Relaxed structures from a DFT study of SiC (P63mc); 4H polytype, in tension along [2-1-10]

They can include metastable forms, forms that only their symmetry keeps from distorting, and reference structures, such as a clean host or a free molecule. Many lattices were held, and may come from another functional.

The crystal (SiC), relaxed in r2SCAN with its tensile strain held at 1% and its other strains free:
{"group": "Cmc2_1", "cell": {"a": 3.107, "b": 5.318, "c": 10.066}, "sites": [["C", "4a", 0, 0, 0.3126], ["C", "4a", 0, 0.3352, 0.0619], ["Si", "4a", 0, 0.0008, 0.0003], ["Si", "4a", 0, 0.3343, 0.2502]]}

The crystal (SiC), relaxed in r2SCAN with its tensile strain held at 2.5% and its other strains free:
{"group": "Cmc2_1", "cell": {"a": 3.153, "b": 5.302, "c": 10.056}, "sites": [["C", "4a", 0, 0, 0.3125], ["C", "4a", 0, 0.338, 0.0618], ["Si", "4a", 0, 0.0021, 0.0004], ["Si", "4a", 0, 0.3358, 0.2503]]}

The crystal (SiC), relaxed in r2SCAN with its tensile strain held at 5% and its other strains free:
{"group": "Cmc2_1", "cell": {"a": 3.23, "b": 5.274, "c": 10.035}, "sites": [["C", "4a", 0, 0.0005, 0.1877], ["C", "4a", 0, 0.3428, 0.4385], ["Si", "4a", 0, 0.0046, 0.4994], ["Si", "4a", 0, 0.3384, 0.2495]]}

The crystal (SiC), relaxed in r2SCAN with its tensile strain held at 7.5% and its other strains free:
{"group": "Cmc2_1", "cell": {"a": 3.307, "b": 5.247, "c": 10.016}, "sites": [["C", "4a", 0, 0.0014, 0.3122], ["C", "4a", 0, 0.3476, 0.0613], ["Si", "4a", 0, 0.0073, 0.0008], ["Si", "4a", 0, 0.3413, 0.2506]]}

The crystal (SiC), relaxed in r2SCAN with its tensile strain held at 10% and its other strains free:
{"group": "Cmc2_1", "cell": {"a": 3.384, "b": 5.218, "c": 9.995}, "sites": [["C", "4a", 0, 0.002, 0.3122], ["C", "4a", 0, 0.3524, 0.0612], ["Si", "4a", 0, 0.0102, 0.0009], ["Si", "4a", 0, 0.3436, 0.2508]]}

The crystal (SiC), relaxed in r2SCAN with its tensile strain held at 12.5% and its other strains free:
{"group": "Cmc2_1", "cell": {"a": 3.461, "b": 5.19, "c": 9.973}, "sites": [["C", "4a", 0, 0.0016, 0.1878], ["C", "4a", 0, 0.3574, 0.439], ["Si", "4a", 0, 0.0133, 0.499], ["Si", "4a", 0, 0.3448, 0.2491]]}

The crystal (SiC), relaxed in r2SCAN with its tensile strain held at 15% and its other strains free:
{"group": "Cmc2_1", "cell": {"a": 3.538, "b": 5.16, "c": 9.95}, "sites": [["C", "4a", 0, 0.0029, 0.3122], ["C", "4a", 0, 0.362, 0.0609], ["Si", "4a", 0, 0.0163, 0.0009], ["Si", "4a", 0, 0.3476, 0.251]]}

The crystal (SiC), relaxed in r2SCAN with its tensile strain held at 17.5% and its other strains free:
{"group": "Cmc2_1", "cell": {"a": 3.615, "b": 5.131, "c": 9.926}, "sites": [["C", "4a", 0, 0.004, 0.3123], ["C", "4a", 0, 0.3668, 0.0608], ["Si", "4a", 0, 0.0194, 0.0009], ["Si", "4a", 0, 0.35, 0.2511]]}

The crystal (SiC), relaxed in r2SCAN with its tensile strain held at 20% and its other strains free:
{"group": "Cmc2_1", "cell": {"a": 3.692, "b": 5.1, "c": 9.902}, "sites": [["C", "4a", 0, 0.0055, 0.3123], ["C", "4a", 0, 0.3714, 0.0608], ["Si", "4a", 0, 0.0226, 0.0007], ["Si", "4a", 0, 0.3527, 0.2512]]}

The crystal (SiC), relaxed in r2SCAN with its tensile strain held at 22.5% and its other strains free:
{"group": "Cmc2_1", "cell": {"a": 3.769, "b": 5.068, "c": 9.875}, "sites": [["C", "4a", 0, 0.0063, 0.1875], ["C", "4a", 0, 0.3764, 0.4393], ["Si", "4a", 0, 0.0259, 0.4993], ["Si", "4a", 0, 0.3549, 0.2488]]}

The crystal (SiC), relaxed in r2SCAN with its tensile strain held at 25% and its other strains free:
{"group": "Cmc2_1", "cell": {"a": 3.846, "b": 5.033, "c": 9.844}, "sites": [["C", "4a", 0, 0.0074, 0.3126], ["C", "4a", 0, 0.3812, 0.0606], ["Si", "4a", 0, 0.0289, 0.0006], ["Si", "4a", 0, 0.3576, 0.2512]]}

The crystal (SiC), relaxed in r2SCAN with its tensile strain held at 30% and its other strains free:
{"group": "Cmc2_1", "cell": {"a": 3.999, "b": 4.946, "c": 9.77}, "sites": [["C", "4a", 0, 0.0094, 0.3126], ["C", "4a", 0, 0.3917, 0.0604], ["Si", "4a", 0, 0.0346, 0.0006], ["Si", "4a", 0, 0.3644, 0.2515]]}

The crystal (SiC), relaxed in r2SCAN with its tensile strain held at 32.5% and its other strains free:
{"group": "Cmc2_1", "cell": {"a": 4.076, "b": 4.896, "c": 9.729}, "sites": [["C", "4a", 0, 0.0104, 0.1875], ["C", "4a", 0, 0.3976, 0.4398], ["Si", "4a", 0, 0.0375, 0.4994], ["Si", "4a", 0, 0.3685, 0.2483]]}

The crystal (SiC), relaxed in r2SCAN with its tensile strain held at 35% and its other strains free:
{"group": "Cmc2_1", "cell": {"a": 4.153, "b": 4.847, "c": 9.691}, "sites": [["C", "4a", 0, 0.0112, 0.3125], ["C", "4a", 0, 0.4034, 0.06], ["Si", "4a", 0, 0.0402, 0.0006], ["Si", "4a", 0, 0.3724, 0.2519]]}

The crystal (SiC), relaxed in r2SCAN with its tensile strain held at 37.5% and its other strains free:
{"group": "Cmc2_1", "cell": {"a": 4.23, "b": 4.791, "c": 9.652}, "sites": [["C", "4a", 0, 0.0121, 0.3124], ["C", "4a", 0, 0.4089, 0.0599], ["Si", "4a", 0, 0.0423, 0.0007], ["Si", "4a", 0, 0.377, 0.2521]]}

The crystal (SiC), relaxed in r2SCAN with its tensile strain held at 27.5% and its other strains free:
{"group": "Cmc2_1", "cell": {"a": 3.922, "b": 4.99, "c": 9.808}, "sites": [["C", "4a", 0, 0.0084, 0.3126], ["C", "4a", 0, 0.3863, 0.0605], ["Si", "4a", 0, 0.0316, 0.0006], ["Si", "4a", 0, 0.3609, 0.2513]]}

The crystal (SiC), relaxed in PBEsol with its tensile strain held at 1% and its other strains free:
{"group": "Cmc2_1", "cell": {"a": 3.11, "b": 5.322, "c": 10.074}, "sites": [["C", "4a", 0, 0, 0.3126], ["C", "4a", 0, 0.3355, 0.0619], ["Si", "4a", 0, 0.001, 0.0003], ["Si", "4a", 0, 0.3345, 0.2502]]}

The crystal (SiC), relaxed in PBEsol with its tensile strain held at 2.5% and its other strains free:
{"group": "Cmc2_1", "cell": {"a": 3.157, "b": 5.305, "c": 10.06}, "sites": [["C", "4a", 0, 0, 0.6876], ["C", "4a", 0, 0.3384, 0.4383], ["Si", "4a", 0, 0.0022, 0.4995], ["Si", "4a", 0, 0.3361, 0.2496]]}

The crystal (SiC), relaxed in PBEsol with its tensile strain held at 5% and its other strains free:
{"group": "Cmc2_1", "cell": {"a": 3.234, "b": 5.273, "c": 10.036}, "sites": [["C", "4a", 0, 0.0001, 0.1878], ["C", "4a", 0, 0.3437, 0.4385], ["Si", "4a", 0, 0.0048, 0.4993], ["Si", "4a", 0, 0.3387, 0.2493]]}

The crystal (SiC), relaxed in PBEsol with its tensile strain held at 7.5% and its other strains free:
{"group": "Cmc2_1", "cell": {"a": 3.311, "b": 5.241, "c": 10.009}, "sites": [["C", "4a", 0, 0.0005, 0.312], ["C", "4a", 0, 0.3491, 0.0611], ["Si", "4a", 0, 0.0076, 0.001], ["Si", "4a", 0, 0.3415, 0.2508]]}

The crystal (SiC), relaxed in PBEsol with its tensile strain held at 10% and its other strains free:
{"group": "Cmc2_1", "cell": {"a": 3.388, "b": 5.209, "c": 9.984}, "sites": [["C", "4a", 0, 0.0011, 0.312], ["C", "4a", 0, 0.3547, 0.0608], ["Si", "4a", 0, 0.0108, 0.0012], ["Si", "4a", 0, 0.3443, 0.2509]]}

The crystal (SiC), relaxed in PBEsol with its tensile strain held at 12.5% and its other strains free:
{"group": "Cmc2_1", "cell": {"a": 3.465, "b": 5.175, "c": 9.956}, "sites": [["C", "4a", 0, 0.0021, 0.3119], ["C", "4a", 0, 0.3602, 0.0606], ["Si", "4a", 0, 0.0141, 0.0014], ["Si", "4a", 0, 0.3474, 0.2511]]}

The crystal (SiC), relaxed in PBEsol with its tensile strain held at 15% and its other strains free:
{"group": "Cmc2_1", "cell": {"a": 3.542, "b": 5.142, "c": 9.931}, "sites": [["C", "4a", 0, 0.0032, 0.1882], ["C", "4a", 0, 0.3662, 0.4394], ["Si", "4a", 0, 0.0177, 0.4987], ["Si", "4a", 0, 0.3504, 0.2486]]}

The crystal (SiC), relaxed in PBEsol with its tensile strain held at 17.5% and its other strains free:
{"group": "Cmc2_1", "cell": {"a": 3.619, "b": 5.102, "c": 9.895}, "sites": [["C", "4a", 0, 0.0049, 0.1882], ["C", "4a", 0, 0.3719, 0.4397], ["Si", "4a", 0, 0.021, 0.4986], ["Si", "4a", 0, 0.3544, 0.2485]]}

The crystal (SiC), relaxed in PBEsol with its tensile strain held at 20% and its other strains free:
{"group": "Cmc2_1", "cell": {"a": 3.696, "b": 5.059, "c": 9.855}, "sites": [["C", "4a", 0, 0.0052, 0.3117], ["C", "4a", 0, 0.3786, 0.0601], ["Si", "4a", 0, 0.0246, 0.0014], ["Si", "4a", 0, 0.3576, 0.2518]]}

The crystal (SiC), relaxed in PBEsol with its tensile strain held at 22.5% and its other strains free:
{"group": "Cmc2_1", "cell": {"a": 3.773, "b": 5.006, "c": 9.803}, "sites": [["C", "4a", 0, 0.0084, 0.3115], ["C", "4a", 0, 0.3853, 0.0598], ["Si", "4a", 0, 0.0275, 0.0017], ["Si", "4a", 0, 0.3643, 0.252]]}

The crystal (SiC), relaxed in PBEsol with its tensile strain held at 25% and its other strains free:
{"group": "Cmc2_1", "cell": {"a": 3.85, "b": 4.947, "c": 9.747}, "sites": [["C", "4a", 0, 0.0094, 0.3113], ["C", "4a", 0, 0.3933, 0.0595], ["Si", "4a", 0, 0.0313, 0.0018], ["Si", "4a", 0, 0.3694, 0.2524]]}

The crystal (SiC), relaxed in PBEsol with its tensile strain held at 32.5% and its other strains free:
{"group": "Cmc2_1", "cell": {"a": 4.081, "b": 4.729, "c": 9.546}, "sites": [["C", "4a", 0, 0.0117, 0.3101], ["C", "4a", 0, 0.4188, 0.058], ["Si", "4a", 0, 0.0399, 0.0028], ["Si", "4a", 0, 0.3892, 0.2541]]}

The crystal (SiC), relaxed in PBEsol with its tensile strain held at 30% and its other strains free:
{"group": "Cmc2_1", "cell": {"a": 4.004, "b": 4.806, "c": 9.615}, "sites": [["C", "4a", 0, 0.0107, 0.1894], ["C", "4a", 0, 0.4103, 0.4415], ["Si", "4a", 0, 0.0374, 0.4976], ["Si", "4a", 0, 0.3819, 0.2465]]}

The crystal (SiC), relaxed in PBEsol with its tensile strain held at 27.5% and its other strains free:
{"group": "Cmc2_1", "cell": {"a": 3.927, "b": 4.881, "c": 9.685}, "sites": [["C", "4a", 0, 0.0095, 0.189], ["C", "4a", 0, 0.4016, 0.441], ["Si", "4a", 0, 0.0345, 0.4979], ["Si", "4a", 0, 0.3746, 0.2471]]}

The crystal (SiC), relaxed in RPBE with its tensile strain held at 1% and its other strains free:
{"group": "Cmc2_1", "cell": {"a": 3.139, "b": 5.372, "c": 10.166}, "sites": [["C", "4a", 0, 0, 0.8126], ["C", "4a", 0, 0.3354, 0.0619], ["Si", "4a", 0, 0.001, 0.0003], ["Si", "4a", 0, 0.3343, 0.2502]]}

The crystal (SiC), relaxed in RPBE with its tensile strain held at 2.5% and its other strains free:
{"group": "Cmc2_1", "cell": {"a": 3.185, "b": 5.355, "c": 10.153}, "sites": [["C", "4a", 0, 0.0001, 0.8124], ["C", "4a", 0, 0.338, 0.0618], ["Si", "4a", 0, 0.0021, 0.0004], ["Si", "4a", 0, 0.3358, 0.2504]]}

The crystal (SiC), relaxed in RPBE with its tensile strain held at 5% and its other strains free:
{"group": "Cmc2_1", "cell": {"a": 3.263, "b": 5.328, "c": 10.134}, "sites": [["C", "4a", 0, 0.0001, 0.3123], ["C", "4a", 0, 0.3428, 0.0615], ["Si", "4a", 0, 0.0046, 0.0006], ["Si", "4a", 0, 0.3381, 0.2506]]}

The crystal (SiC), relaxed in RPBE with its tensile strain held at 7.5% and its other strains free:
{"group": "Cmc2_1", "cell": {"a": 3.341, "b": 5.299, "c": 10.111}, "sites": [["C", "4a", 0, 0.0004, 0.1879], ["C", "4a", 0, 0.3475, 0.4386], ["Si", "4a", 0, 0.0072, 0.4993], ["Si", "4a", 0, 0.3403, 0.2492]]}

The crystal (SiC), relaxed in RPBE with its tensile strain held at 10% and its other strains free:
{"group": "Cmc2_1", "cell": {"a": 3.418, "b": 5.272, "c": 10.091}, "sites": [["C", "4a", 0, 0.0011, 0.3121], ["C", "4a", 0, 0.3524, 0.0612], ["Si", "4a", 0, 0.0101, 0.0009], ["Si", "4a", 0, 0.3427, 0.2508]]}

The crystal (SiC), relaxed in RPBE with its tensile strain held at 12.5% and its other strains free:
{"group": "Cmc2_1", "cell": {"a": 3.496, "b": 5.242, "c": 10.067}, "sites": [["C", "4a", 0, 0.0016, 0.3121], ["C", "4a", 0, 0.3571, 0.061], ["Si", "4a", 0, 0.013, 0.001], ["Si", "4a", 0, 0.3447, 0.251]]}

The crystal (SiC), relaxed in RPBE with its tensile strain held at 15% and its other strains free:
{"group": "Cmc2_1", "cell": {"a": 3.574, "b": 5.213, "c": 10.045}, "sites": [["C", "4a", 0, 0.0032, 0.1879], ["C", "4a", 0, 0.3618, 0.4391], ["Si", "4a", 0, 0.0161, 0.499], ["Si", "4a", 0, 0.3478, 0.249]]}

The crystal (SiC), relaxed in RPBE with its tensile strain held at 17.5% and its other strains free:
{"group": "Cmc2_1", "cell": {"a": 3.651, "b": 5.182, "c": 10.018}, "sites": [["C", "4a", 0, 0.0024, 0.3122], ["C", "4a", 0, 0.3667, 0.0607], ["Si", "4a", 0, 0.0193, 0.0009], ["Si", "4a", 0, 0.3483, 0.2511]]}

The crystal (SiC), relaxed in RPBE with its tensile strain held at 20% and its other strains free:
{"group": "Cmc2_1", "cell": {"a": 3.729, "b": 5.149, "c": 9.989}, "sites": [["C", "4a", 0, 0.0031, 0.3123], ["C", "4a", 0, 0.3715, 0.0606], ["Si", "4a", 0, 0.0223, 0.0009], ["Si", "4a", 0, 0.3507, 0.2512]]}

The crystal (SiC), relaxed in RPBE with its tensile strain held at 22.5% and its other strains free:
{"group": "Cmc2_1", "cell": {"a": 3.807, "b": 5.113, "c": 9.959}, "sites": [["C", "4a", 0, 0.0059, 0.3123], ["C", "4a", 0, 0.3765, 0.0605], ["Si", "4a", 0, 0.0252, 0.0009], ["Si", "4a", 0, 0.3553, 0.2513]]}

The crystal (SiC), relaxed in RPBE with its tensile strain held at 25% and its other strains free:
{"group": "Cmc2_1", "cell": {"a": 3.884, "b": 5.072, "c": 9.923}, "sites": [["C", "4a", 0, 0.0078, 0.3122], ["C", "4a", 0, 0.3819, 0.0604], ["Si", "4a", 0, 0.0282, 0.0009], ["Si", "4a", 0, 0.3595, 0.2514]]}

The crystal (SiC), relaxed in RPBE with its tensile strain held at 30% and its other strains free:
{"group": "Cmc2_1", "cell": {"a": 4.04, "b": 4.974, "c": 9.837}, "sites": [["C", "4a", 0, 0.0095, 0.3122], ["C", "4a", 0, 0.3938, 0.06], ["Si", "4a", 0, 0.0344, 0.0009], ["Si", "4a", 0, 0.3668, 0.2518]]}

The crystal (SiC), relaxed in RPBE with its tensile strain held at 32.5% and its other strains free:
{"group": "Cmc2_1", "cell": {"a": 4.117, "b": 4.922, "c": 9.793}, "sites": [["C", "4a", 0, 0.0106, 0.1879], ["C", "4a", 0, 0.3998, 0.4402], ["Si", "4a", 0, 0.037, 0.499], ["Si", "4a", 0, 0.3714, 0.2479]]}

The crystal (SiC), relaxed in RPBE with its tensile strain held at 35% and its other strains free:
{"group": "Cmc2_1", "cell": {"a": 4.195, "b": 4.862, "c": 9.744}, "sites": [["C", "4a", 0, 0.012, 0.3119], ["C", "4a", 0, 0.4058, 0.0596], ["Si", "4a", 0, 0.0389, 0.0011], ["Si", "4a", 0, 0.377, 0.2524]]}

The crystal (SiC), relaxed in RPBE with its tensile strain held at 27.5% and its other strains free:
{"group": "Cmc2_1", "cell": {"a": 3.962, "b": 5.025, "c": 9.881}, "sites": [["C", "4a", 0, 0.0084, 0.3123], ["C", "4a", 0, 0.3875, 0.0602], ["Si", "4a", 0, 0.031, 0.001], ["Si", "4a", 0, 0.3626, 0.2516]]}
